Relaxed structures from a DFT study of interstitial H in amorphous InGaZnO4 of low density (5.24 g/cm³)

They can include metastable forms and reference structures, such as a clean host or a free molecule. Learned potentials proposed many of the starting structures, and made any amorphous part.

A periodic cell (Ga24HIn24O96Zn24, charge +1), relaxed in HSE06:
169
Lattice="13.3354 0 0 0 13.3354 0 0 0 13.3354" pbc="T T T"
Ga 11.1 1.26 0.136
O 13.216 5.085 0.127
O 6.216 8.954 0.2
In 12.824 9.871 0.29
O 9.343 1.869 0.371
O 6.673 0.556 0.501
O 4.61 3.341 0.546
In 1.081 6.672 0.472
O 4.487 11.31 0.518
Ga 8.995 3.657 0.596
Ga 5.575 4.922 0.644
O 3.081 6.964 0.643
Zn 7.386 7.348 0.605
O 10.853 9.991 0.838
Zn 4.994 13.077 0.816
Zn 0.132 3.401 0.922
O 7.205 3.967 1.05
Zn 6.104 2.292 1.16
Ga 2.004 0.897 1.303
O 0.07 8.225 1.431
O 1.786 2.691 1.508
O 8.732 12.389 1.466
O 11.488 0.199 1.64
In 5.609 10.07 1.799
O 3.668 0.504 1.954
In 10.621 11.652 1.97
O 12.098 2.851 2.221
In 3.388 3.763 2.222
O 9.564 4.325 2.227
O 4.876 5.316 2.337
O 7.706 6.739 2.405
O 12.923 10.758 2.393
O 4.041 8.895 2.471
O 0.748 0.302 2.581
In 7.474 0.054 2.708
O 1.994 5.399 2.687
In 3.607 6.872 2.77
Ga 12.466 1.189 2.851
Zn 7.748 4.85 2.861
O 2.449 11.398 3.001
O 5.884 11.944 2.977
O 6.242 1.646 3.051
Ga 13.188 8.993 3.101
Ga 11.094 4.126 3.167
O 6.86 9.348 3.349
Ga 0.731 11.913 3.251
O 12.349 5.5 3.36
Ga 2.968 9.744 3.672
In 4.004 12.651 3.755
Ga 0.703 4.938 3.898
Ga 7.552 7.733 3.919
O 1.44 8.824 4.016
O 10.367 11.339 3.988
O 4 3.11 4.171
O 11.977 8.508 4.332
Ga 5.786 2.682 4.495
O 0.766 3.186 4.464
O 6.947 4.079 4.452
O 12.02 1.021 4.594
O 8.181 0.191 4.744
Zn 10.443 9.567 4.839
O 4.122 10.588 4.837
In 6.487 10.74 4.804
O 10.88 3.619 4.879
Zn 12.104 6.66 4.91
O 3.523 7.287 4.859
O 9.022 8.22 4.935
O 0.285 11.882 5.045
O 2.917 0.362 5.124
O 6.596 6.766 5.248
In 2.463 2.332 5.278
Ga 9.494 12.321 5.267
Zn 12.453 2.721 5.504
O 0.682 5.882 5.518
Zn 1.737 7.588 5.578
Ga 12.433 13.079 5.799
Ga 7.222 5.115 5.931
O 8.277 11.095 5.854
O 5.63 12.355 5.898
O 9.004 5.462 6.003
Ga 6.931 0.269 6.21
O 5.989 1.889 6.189
Zn 1.747 12.618 6.18
In 4.982 7.683 6.266
Ga 9.42 7.173 6.408
O 6.199 9.477 6.519
O 10.81 12.662 6.522
Zn 10.479 4.342 6.601
O 11.228 6.839 6.634
In 4.422 10.745 6.924
O 0.324 0.432 7.002
Zn 0.747 4.591 7.045
O 10.428 9.621 6.975
O 1.864 2.895 7.138
O 0.9 8.316 7.172
O 12.364 3.587 7.29
In 8.19 9.753 7.403
O 3.703 8.833 7.538
O 6.974 4.366 7.599
In 12.139 8.464 7.593
O 2.55 11.628 7.582
O 8.37 7.746 7.821
Zn 11.114 11.276 7.825
O 7.733 0.147 7.854
O 5.17 6.436 7.922
Zn 1.389 10.121 8.02
Ga 1.021 1.617 8.216
In 5.852 2.418 8.295
O 9.901 3.597 8.325
O 12.796 10.386 8.369
O 1.678 5.354 8.616
Zn 3.816 5.316 8.767
Ga 8.289 4.18 8.94
Ga 11.656 3.091 9.036
In 6.874 6.846 8.982
In 1.43 7.373 9.046
O 4.832 11.063 8.966
O 4.399 3.563 9.141
O 5.213 0.542 9.151
In 8.926 1.196 9.169
O 7.997 10.779 9.185
O 2.353 1.022 9.337
In 3.461 12.689 9.26
O 12.712 7.552 9.385
In 6.52 12.304 9.539
O 10.858 1.453 9.574
O 0.011 2.269 9.578
O 7.518 2.621 9.569
In 4.226 8.958 9.586
O 2.034 9.294 9.711
O 10.79 11.77 9.684
Zn 0.75 4.266 10.024
O 8.175 5.659 9.999
O 3.393 6.856 10.044
Zn 3.131 2.631 10.134
O 6.183 8.408 10.115
O 12.162 4.48 10.2
Zn 12.489 10.759 10.281
Ga 9.183 11.494 10.422
Zn 11.642 0.077 10.651
O 8.241 13.139 10.705
O 13.323 12.447 10.811
H 3.198 6.604 10.951
Ga 12.393 7.712 11.164
O 3.089 12.043 11.239
O 1.881 3.402 11.305
O 6.051 11.285 11.408
Zn 9.172 6.255 11.583
O 11.904 9.463 11.645
Zn 0.64 1.973 11.662
Zn 1.891 9.2 11.673
In 7.12 9.45 11.662
O 3.884 9.202 11.768
O 11.095 6.713 11.874
O 0.789 7.58 11.885
O 8.838 10.645 11.969
Ga 1.384 12.296 11.972
Ga 4.377 10.983 12.077
In 11.655 4.677 12.171
O 10.583 13.252 12.318
O 8.535 7.919 12.407
O 9.62 4.528 12.483
Zn 10.012 9.205 12.645
O 12.333 2.456 12.748
O 1.164 10.645 12.768
O 1.421 0.533 12.917
In 8.508 13.319 12.877
O 5.923 6.341 12.971
Zn 4.566 7.774 13.03

A periodic cell (Ga24HIn24O96Zn24, charge +1), relaxed in r2SCAN:
169
Lattice="13.3354 0 0 0 13.3354 0 0 0 13.3354" pbc="T T T"
O 13.304 4.991 0.006
Ga 11.063 1.184 0.161
O 6.197 8.947 0.169
In 12.882 9.652 0.271
O 9.319 1.805 0.366
O 6.697 0.489 0.545
O 4.637 3.322 0.505
Ga 9 3.604 0.544
O 4.404 11.331 0.522
Ga 5.618 4.909 0.587
In 1.093 6.603 0.589
O 3.115 6.93 0.603
Zn 7.377 7.373 0.583
Zn 0.208 3.226 0.68
O 10.906 9.87 0.883
O 7.22 3.937 1.018
Zn 5.031 13.021 0.975
Zn 6.121 2.255 1.143
O 1.834 2.665 1.51
O 8.796 12.293 1.509
Ga 2.152 0.886 1.638
O 0.131 8.153 1.615
O 11.529 0.17 1.665
In 5.575 10.057 1.768
In 10.724 11.582 1.985
O 12.136 2.859 2.092
O 9.595 4.334 2.143
O 3.825 0.544 2.199
In 3.421 3.811 2.175
O 4.932 5.329 2.293
O 7.742 6.723 2.364
O 3.969 8.929 2.438
O 12.942 10.74 2.399
O 1.983 5.438 2.612
In 7.547 0.042 2.701
O 0.755 0.3 2.671
In 3.656 6.894 2.728
Ga 12.47 1.233 2.84
Zn 7.786 4.831 2.817
O 5.936 11.912 2.947
O 6.329 1.663 3.034
Ga 11.144 4.149 3.059
O 2.493 11.461 3.096
Ga 13.191 9.012 3.21
O 12.369 5.546 3.307
O 6.839 9.286 3.311
Ga 0.74 11.88 3.291
Ga 2.968 9.764 3.704
Ga 0.709 4.948 3.851
Ga 7.574 7.7 3.894
O 10.43 11.353 4.033
In 4.134 12.63 3.965
O 4.023 3.142 4.121
O 1.424 8.941 4.175
O 0.746 3.169 4.343
O 6.978 4.087 4.413
O 11.974 8.509 4.428
Ga 5.807 2.694 4.453
O 11.985 1.063 4.575
O 8.207 0.219 4.752
O 10.886 3.656 4.775
O 3.518 7.265 4.831
O 4.205 10.517 4.845
In 6.533 10.682 4.78
Zn 12.113 6.632 4.926
O 9.016 8.237 4.947
Zn 10.447 9.587 4.886
O 0.222 11.841 5.061
O 2.891 0.37 5.195
In 2.46 2.355 5.197
O 6.589 6.763 5.221
Ga 9.502 12.338 5.278
Zn 12.455 2.772 5.452
O 0.692 5.87 5.494
Zn 1.756 7.581 5.611
O 5.619 12.387 5.788
Ga 12.388 13.092 5.755
Ga 7.197 5.116 5.911
O 8.295 11.092 5.851
O 8.982 5.469 6.005
Ga 6.924 0.297 6.18
O 5.961 1.901 6.157
Zn 1.697 12.576 6.171
In 4.976 7.665 6.265
Ga 9.436 7.171 6.409
Zn 10.453 4.34 6.515
O 6.235 9.469 6.545
O 10.786 12.714 6.558
O 11.239 6.827 6.655
In 4.452 10.714 6.938
O 0.286 0.401 6.963
O 1.83 2.95 7.036
O 10.466 9.655 7.008
Zn 0.708 4.64 7.081
O 12.282 3.669 7.206
O 0.901 8.262 7.218
In 8.224 9.765 7.426
O 3.664 8.831 7.494
O 2.556 11.595 7.538
O 6.937 4.323 7.558
In 12.157 8.463 7.635
O 7.725 0.094 7.821
Zn 11.183 11.314 7.817
O 5.226 6.437 7.933
O 8.44 7.759 7.852
Zn 1.429 10.069 8.008
Ga 1.044 1.63 8.061
O 9.826 3.532 8.24
In 5.779 2.473 8.274
O 12.844 10.446 8.419
O 1.551 5.242 8.729
Ga 8.246 4.179 8.914
Ga 11.585 3.127 8.954
Zn 3.881 5.427 9.018
In 6.91 6.899 8.995
O 4.856 11.067 8.968
O 5.195 0.571 9.106
In 8.888 1.235 9.113
In 1.467 7.311 9.111
O 2.321 1.014 9.22
O 4.324 3.599 9.199
O 8.002 10.73 9.25
In 3.457 12.686 9.192
O 13.28 2.298 9.332
O 12.732 7.563 9.452
In 6.523 12.331 9.529
O 10.809 1.504 9.631
O 7.458 2.634 9.564
In 4.162 8.842 9.586
O 1.98 9.355 9.75
O 10.82 11.796 9.697
O 8.197 5.655 9.984
O 3.313 6.935 10.036
Zn 3.055 2.609 10.115
Zn 0.742 4.14 10.106
O 6.174 8.438 10.125
O 12.135 4.414 10.212
Zn 12.53 10.857 10.306
Ga 9.199 11.501 10.427
Zn 11.447 0.086 10.716
O 8.263 13.153 10.66
O 0.02 12.842 10.96
Zn 0.204 1.659 11.176
Ga 12.319 7.816 11.19
O 3.093 12.087 11.198
O 1.693 2.927 11.376
O 6.06 11.376 11.445
Zn 9.142 6.283 11.588
In 7.099 9.509 11.647
O 11.805 9.585 11.598
Zn 1.918 9.188 11.69
O 3.887 9.244 11.777
O 11.06 6.753 11.898
Ga 1.44 12.305 11.993
O 8.798 10.782 12.053
Ga 4.374 11.026 12.067
In 11.628 4.723 12.162
O 0.561 7.873 12.228
O 9.593 4.517 12.432
O 8.531 7.982 12.367
O 10.562 13.11 12.397
H 2.092 1.266 12.64
O 12.342 2.26 12.665
Zn 9.969 9.287 12.679
O 1.106 10.691 12.733
O 5.971 6.329 12.907
Zn 4.539 7.689 12.864
In 8.474 13.127 12.884
O 1.849 0.453 13.133

A periodic cell (Ga24HIn24O96Zn24, charge +1), relaxed in HSE06:
169
Lattice="13.3354 0 0 0 13.3354 0 0 0 13.3354" pbc="T T T"
O 13.288 5 0.02
Ga 11.058 1.187 0.162
O 6.198 8.948 0.194
O 9.32 1.835 0.342
In 12.869 9.701 0.278
O 6.669 0.514 0.532
O 4.621 3.338 0.532
O 4.434 11.315 0.514
Ga 8.994 3.627 0.55
Ga 5.599 4.916 0.61
In 1.08 6.62 0.553
O 3.083 6.956 0.642
Zn 7.373 7.365 0.598
Zn 0.193 3.235 0.702
O 10.896 9.913 0.867
O 7.213 3.955 1.019
Zn 5.015 13.018 0.967
Zn 6.114 2.274 1.149
O 1.835 2.67 1.514
O 8.758 12.34 1.489
Ga 2.153 0.897 1.63
O 0.09 8.154 1.557
O 11.494 0.165 1.666
In 5.582 10.056 1.784
In 10.662 11.599 1.964
O 12.131 2.845 2.112
O 3.814 0.527 2.2
In 3.406 3.819 2.196
O 9.589 4.324 2.156
O 4.902 5.342 2.303
O 7.747 6.732 2.385
O 12.968 10.727 2.378
O 4.006 8.916 2.473
O 0.74 0.279 2.619
O 1.983 5.429 2.646
In 7.515 0.047 2.709
Ga 12.462 1.21 2.831
Zn 7.784 4.838 2.827
In 3.629 6.894 2.758
O 6.333 1.679 3.038
O 5.925 11.914 2.954
Ga 11.129 4.122 3.078
O 2.5 11.453 3.096
Ga 13.206 9 3.169
O 12.35 5.51 3.344
O 6.857 9.307 3.325
Ga 0.748 11.874 3.269
Ga 2.978 9.764 3.705
Ga 0.703 4.943 3.869
Ga 7.586 7.717 3.906
O 10.405 11.343 3.998
In 4.124 12.627 3.967
O 4.016 3.137 4.129
O 1.45 8.882 4.109
O 0.754 3.172 4.371
O 6.97 4.099 4.428
O 11.992 8.51 4.385
Ga 5.805 2.701 4.462
O 12.013 1.044 4.569
O 8.209 0.215 4.74
O 10.843 3.598 4.778
In 6.525 10.693 4.786
Zn 12.124 6.652 4.931
O 3.539 7.254 4.858
Zn 10.47 9.578 4.871
O 4.19 10.53 4.861
O 9.037 8.224 4.952
O 0.245 11.843 5.039
O 2.884 0.381 5.175
In 2.466 2.362 5.216
O 6.611 6.77 5.23
Ga 9.509 12.335 5.255
Zn 12.445 2.762 5.445
O 0.688 5.872 5.501
Zn 1.762 7.576 5.608
Ga 12.409 13.077 5.748
O 8.289 11.112 5.836
O 5.625 12.386 5.783
Ga 7.195 5.119 5.929
O 5.944 1.885 6.148
O 8.975 5.475 6.094
Ga 6.929 0.298 6.171
Zn 1.714 12.577 6.168
In 5.004 7.662 6.271
Ga 9.458 7.182 6.428
Zn 10.395 4.252 6.518
O 6.248 9.477 6.533
O 10.802 12.693 6.525
O 11.258 6.877 6.654
In 4.459 10.698 6.944
O 0.29 0.372 6.97
O 1.804 2.932 7.038
O 10.487 9.675 6.993
Zn 0.672 4.628 7.089
O 12.249 3.64 7.211
O 0.914 8.284 7.213
In 8.244 9.796 7.4
O 6.937 4.252 7.534
O 3.719 8.814 7.508
O 2.57 11.588 7.536
In 12.172 8.486 7.64
O 7.704 0.158 7.827
Zn 11.179 11.327 7.829
O 5.334 6.43 7.917
O 8.477 7.813 7.863
Zn 1.425 10.081 8.031
Ga 1.03 1.611 8.067
In 5.791 2.442 8.27
O 9.794 3.491 8.265
O 12.843 10.454 8.436
O 1.494 5.25 8.726
Ga 8.216 4.177 8.91
Ga 11.569 3.102 8.966
Zn 3.986 5.426 9
In 6.964 6.97 9.007
O 4.856 11.077 8.958
O 5.189 0.564 9.126
In 8.866 1.26 9.138
In 1.481 7.302 9.086
O 2.325 0.997 9.203
O 4.332 3.582 9.16
O 8.009 10.8 9.185
In 3.461 12.678 9.191
O 13.264 2.273 9.333
O 12.753 7.585 9.438
In 6.513 12.331 9.533
O 10.787 1.487 9.636
O 7.435 2.645 9.594
In 4.172 8.834 9.594
O 2.006 9.331 9.741
O 10.807 11.787 9.711
O 8.2 5.666 9.959
O 3.34 6.92 9.966
Zn 3.07 2.592 10.092
Zn 0.73 4.138 10.1
O 6.187 8.466 10.137
O 12.118 4.373 10.235
Zn 12.517 10.866 10.319
Ga 9.174 11.509 10.422
Zn 11.431 0.076 10.725
O 8.244 13.16 10.678
O 0.01 12.841 10.987
Zn 0.212 1.676 11.188
Ga 12.348 7.818 11.176
O 3.091 12.069 11.19
O 1.708 2.928 11.349
O 6.057 11.353 11.43
Zn 9.145 6.285 11.576
O 11.839 9.574 11.619
Zn 1.917 9.189 11.68
In 7.092 9.498 11.688
O 3.89 9.233 11.778
O 11.069 6.766 11.859
O 8.799 10.726 12.008
Ga 1.447 12.308 11.993
Ga 4.378 11.013 12.061
In 11.63 4.757 12.162
O 0.601 7.826 12.171
O 8.525 7.962 12.387
O 10.525 13.126 12.403
O 9.612 4.547 12.46
H 2.115 1.265 12.628
O 12.355 2.237 12.688
Zn 9.977 9.27 12.666
O 1.101 10.691 12.72
O 5.946 6.333 12.933
Zn 4.522 7.694 12.904
In 8.453 13.214 12.884
O 1.888 0.453 13.122

A periodic cell (Ga24HIn24O96Zn24, charge -1), relaxed in r2SCAN:
169
Lattice="13.3354 0 0 0 13.3354 0 0 0 13.3354" pbc="T T T"
Ga 11.077 1.248 0.121
O 13.221 5.102 0.112
O 6.209 8.945 0.178
O 9.32 1.837 0.337
In 12.895 9.669 0.271
O 6.684 0.491 0.421
O 4.629 3.332 0.454
O 4.452 11.306 0.519
Ga 8.998 3.632 0.59
Ga 5.572 4.93 0.55
In 1.089 6.657 0.631
O 3.1 7.017 0.643
Zn 7.353 7.349 0.591
Zn 4.994 13.068 0.776
Zn 0.116 3.404 0.886
O 7.207 4.015 0.932
O 10.92 9.909 0.864
Zn 6.166 2.282 0.989
Ga 2 0.923 1.253
O 1.778 2.724 1.454
O 8.798 12.328 1.484
O 11.498 0.231 1.647
O 0.115 8.199 1.666
In 5.622 10.069 1.786
O 3.69 0.593 1.862
In 10.736 11.623 1.966
O 12.083 2.893 2.204
In 3.416 3.751 2.159
O 9.507 4.292 2.248
O 4.884 5.314 2.263
O 7.649 6.67 2.371
O 12.949 10.804 2.415
O 4.03 8.942 2.521
O 0.763 0.361 2.569
O 1.96 5.444 2.608
In 7.497 0.05 2.671
In 3.645 6.901 2.748
Ga 12.476 1.236 2.847
O 6.647 1.894 2.843
Zn 7.626 4.752 2.845
O 5.953 11.901 2.944
O 2.49 11.5 2.992
Ga 11.063 4.155 3.163
O 12.314 5.549 3.332
Ga 13.208 9.102 3.253
Ga 0.76 11.981 3.271
O 6.841 9.285 3.365
Ga 2.995 9.859 3.702
Ga 0.682 4.976 3.849
In 4.029 12.808 3.762
Ga 7.546 7.67 3.897
O 10.44 11.351 3.997
O 4.014 3.067 4.09
O 1.47 8.991 4.178
H 5.223 0.71 4.363
Ga 5.795 2.475 4.41
O 0.748 3.216 4.387
O 6.838 4.022 4.463
O 12.006 8.574 4.491
O 12.043 1.055 4.601
O 8.129 0.124 4.774
In 6.482 10.734 4.805
O 10.908 3.65 4.883
Zn 12.097 6.679 4.911
O 3.513 7.201 4.851
O 9.079 8.104 4.859
Zn 10.373 9.58 4.882
O 4.169 10.697 4.855
O 0.231 11.867 5.047
O 2.667 0.337 5.09
In 2.446 2.338 5.209
O 6.598 6.72 5.242
Ga 9.473 12.286 5.253
Zn 12.482 2.75 5.499
O 0.675 5.897 5.488
Zn 1.766 7.604 5.602
O 8.385 10.895 5.738
Ga 12.39 13.078 5.798
Ga 7.182 5.044 5.926
O 8.974 5.386 5.994
O 5.791 12.21 6.199
Zn 1.668 12.573 6.243
Ga 6.935 0.275 6.286
O 6.083 1.925 6.263
In 4.974 7.644 6.263
Ga 9.402 7.103 6.379
O 6.207 9.412 6.529
O 10.762 12.666 6.528
Zn 10.517 4.376 6.615
O 11.214 6.747 6.653
Zn 0.745 4.607 7.029
O 10.415 9.569 7.015
In 4.435 10.72 6.972
O 0.224 0.351 7.102
O 1.8 2.872 7.074
O 0.892 8.274 7.192
O 12.357 3.589 7.287
In 8.175 9.711 7.419
O 3.642 8.826 7.484
In 12.139 8.411 7.602
O 2.542 11.617 7.608
O 6.968 4.408 7.658
O 8.392 7.691 7.811
Zn 11.113 11.253 7.793
O 7.844 0.042 7.874
O 5.166 6.439 7.942
Zn 1.387 10.097 8.016
Ga 1.007 1.602 8.192
In 5.823 2.478 8.331
O 9.904 3.567 8.319
O 12.786 10.37 8.333
O 1.615 5.297 8.617
Ga 11.663 3.084 9.041
Ga 8.311 4.171 8.967
Zn 3.827 5.43 9.007
In 6.884 6.808 8.979
O 4.816 11.022 9.034
O 5.234 0.544 9.124
In 1.486 7.352 9.068
In 8.949 1.191 9.176
O 4.38 3.627 9.211
O 8.002 10.683 9.248
O 2.382 1.056 9.29
In 3.464 12.687 9.272
O 12.751 7.543 9.442
In 6.534 12.281 9.504
O 10.873 1.47 9.642
O 0.019 2.264 9.578
O 7.523 2.615 9.592
In 4.177 8.834 9.582
O 10.8 11.79 9.648
O 1.965 9.373 9.745
Zn 0.746 4.277 10.031
O 8.204 5.649 10.034
Zn 3.077 2.677 10.135
O 3.293 6.947 10.051
O 6.195 8.39 10.11
O 12.148 4.491 10.186
Zn 12.513 10.752 10.243
Ga 9.213 11.485 10.413
Zn 11.676 0.061 10.65
O 8.26 13.121 10.68
O 0.021 12.442 10.751
Ga 12.331 7.775 11.187
O 1.833 3.389 11.342
O 3.096 12.106 11.274
O 6.07 11.336 11.436
Zn 0.584 1.953 11.628
Zn 9.156 6.276 11.62
In 7.111 9.479 11.639
O 11.782 9.527 11.584
Zn 1.908 9.202 11.683
O 3.885 9.232 11.761
O 11.07 6.721 11.891
O 8.822 10.755 12.035
Ga 1.367 12.286 11.98
Ga 4.379 11.003 12.065
In 11.649 4.684 12.162
O 0.558 7.879 12.244
O 10.631 13.198 12.32
O 8.539 7.967 12.404
O 9.615 4.532 12.483
O 12.301 2.468 12.734
Zn 9.992 9.274 12.664
O 1.167 10.661 12.802
O 1.347 0.545 12.897
O 5.928 6.353 12.877
Zn 4.525 7.718 12.871
In 8.525 13.157 12.861

A periodic cell (Ga24HIn24O96Zn24, charge -1), relaxed in HSE06:
169
Lattice="13.3354 0 0 0 13.3354 0 0 0 13.3354" pbc="T T T"
Ga 11.076 1.265 0.123
O 13.216 5.109 0.122
O 6.212 8.94 0.204
O 9.324 1.876 0.317
In 12.882 9.722 0.284
O 6.655 0.528 0.401
O 4.61 3.354 0.494
O 4.478 11.289 0.503
Ga 8.989 3.661 0.591
Ga 5.558 4.94 0.59
In 1.082 6.672 0.594
Zn 7.359 7.339 0.607
O 3.079 7.025 0.68
Zn 4.984 13.06 0.747
O 10.908 9.959 0.846
Zn 0.112 3.414 0.904
Zn 6.147 2.299 1.012
O 7.2 4.023 0.951
Ga 1.997 0.935 1.245
O 1.779 2.729 1.471
O 8.762 12.392 1.461
O 11.474 0.235 1.643
O 0.088 8.202 1.609
O 3.679 0.571 1.839
In 5.621 10.06 1.8
In 10.673 11.652 1.936
O 12.085 2.882 2.219
In 3.399 3.769 2.187
O 9.515 4.294 2.248
O 4.859 5.33 2.29
O 7.668 6.678 2.392
O 12.977 10.793 2.389
O 0.746 0.343 2.531
O 4.044 8.937 2.544
O 1.963 5.438 2.645
In 7.457 0.042 2.692
Ga 12.47 1.218 2.841
In 3.623 6.907 2.777
O 6.603 1.874 2.869
Zn 7.648 4.766 2.858
O 5.96 11.873 2.936
O 2.5 11.497 3.003
Ga 11.058 4.135 3.175
Ga 13.227 9.093 3.213
Ga 0.766 11.974 3.252
O 12.3 5.521 3.368
O 6.839 9.28 3.378
Ga 3.01 9.863 3.713
In 4.01 12.826 3.741
Ga 0.677 4.98 3.872
Ga 7.559 7.677 3.915
O 10.427 11.354 3.955
O 4.008 3.045 4.099
O 1.491 8.954 4.127
H 5.246 0.611 4.372
Ga 5.796 2.506 4.426
O 0.747 3.23 4.419
O 12.015 8.576 4.434
O 6.862 4.029 4.473
O 12.064 1.04 4.593
O 8.133 0.124 4.768
In 6.469 10.731 4.804
O 10.855 3.597 4.878
Zn 12.103 6.702 4.916
O 3.535 7.203 4.877
O 9.095 8.092 4.872
Zn 10.393 9.576 4.861
O 4.168 10.705 4.874
O 0.245 11.864 5.026
O 2.639 0.357 5.06
In 2.439 2.345 5.227
Ga 9.481 12.283 5.225
O 6.618 6.713 5.25
Zn 12.463 2.745 5.49
O 0.672 5.909 5.496
Zn 1.772 7.607 5.601
O 8.389 10.897 5.694
Ga 12.406 13.065 5.786
Ga 7.186 5.044 5.946
O 8.971 5.404 6.097
O 6.025 1.889 6.237
O 5.839 12.168 6.249
Zn 1.685 12.572 6.227
Ga 6.933 0.271 6.273
In 5.006 7.633 6.274
Ga 9.432 7.124 6.408
O 6.227 9.401 6.515
O 10.775 12.646 6.495
Zn 10.447 4.273 6.621
O 11.24 6.807 6.657
Zn 0.709 4.604 7.038
O 10.44 9.595 6.994
In 4.452 10.701 6.981
O 0.229 0.329 7.096
O 1.77 2.862 7.076
O 0.908 8.301 7.191
O 12.313 3.574 7.289
In 8.192 9.748 7.38
O 3.7 8.806 7.502
O 6.969 4.282 7.615
In 12.157 8.437 7.614
O 2.558 11.612 7.594
O 8.435 7.754 7.831
Zn 11.114 11.269 7.804
O 7.815 0.143 7.883
O 5.288 6.413 7.927
Zn 1.385 10.113 8.038
Ga 0.994 1.583 8.191
In 5.835 2.444 8.323
O 9.856 3.51 8.351
O 12.787 10.379 8.354
O 1.58 5.308 8.61
Ga 8.264 4.167 8.968
Zn 3.915 5.428 8.988
In 6.939 6.907 9.002
In 1.506 7.349 9.046
O 4.806 11.025 9.036
O 5.22 0.534 9.134
Ga 11.647 3.06 9.052
In 8.923 1.238 9.208
O 4.378 3.603 9.162
O 8.003 10.768 9.163
O 2.377 1.036 9.274
In 3.46 12.677 9.266
O 12.776 7.561 9.432
In 6.52 12.287 9.499
O 10.854 1.452 9.648
O 0.006 2.247 9.567
O 7.486 2.631 9.649
In 4.183 8.845 9.593
O 1.989 9.358 9.739
O 10.787 11.77 9.666
Zn 0.735 4.274 10.016
O 8.206 5.666 10.002
O 3.329 6.944 9.982
Zn 3.084 2.662 10.108
O 6.204 8.433 10.134
O 12.133 4.455 10.202
Zn 12.498 10.755 10.261
Ga 9.181 11.495 10.399
Zn 11.642 0.043 10.662
O 8.245 13.131 10.696
O 0.001 12.442 10.783
Ga 12.368 7.764 11.18
O 1.838 3.382 11.309
O 3.092 12.09 11.264
O 6.07 11.321 11.422
Zn 0.591 1.959 11.625
Zn 9.171 6.276 11.604
O 11.825 9.506 11.615
Zn 1.908 9.202 11.678
In 7.106 9.473 11.689
O 3.888 9.221 11.767
O 11.089 6.718 11.856
O 8.827 10.686 11.975
Ga 1.37 12.287 11.979
Ga 4.382 10.993 12.053
In 11.656 4.694 12.167
O 0.614 7.819 12.182
O 10.596 13.221 12.335
O 8.54 7.943 12.423
O 9.631 4.554 12.5
Zn 10.007 9.253 12.647
O 12.309 2.47 12.747
O 1.159 10.659 12.791
O 1.369 0.547 12.887
O 5.911 6.352 12.912
Zn 4.513 7.719 12.909
In 8.503 13.264 12.86
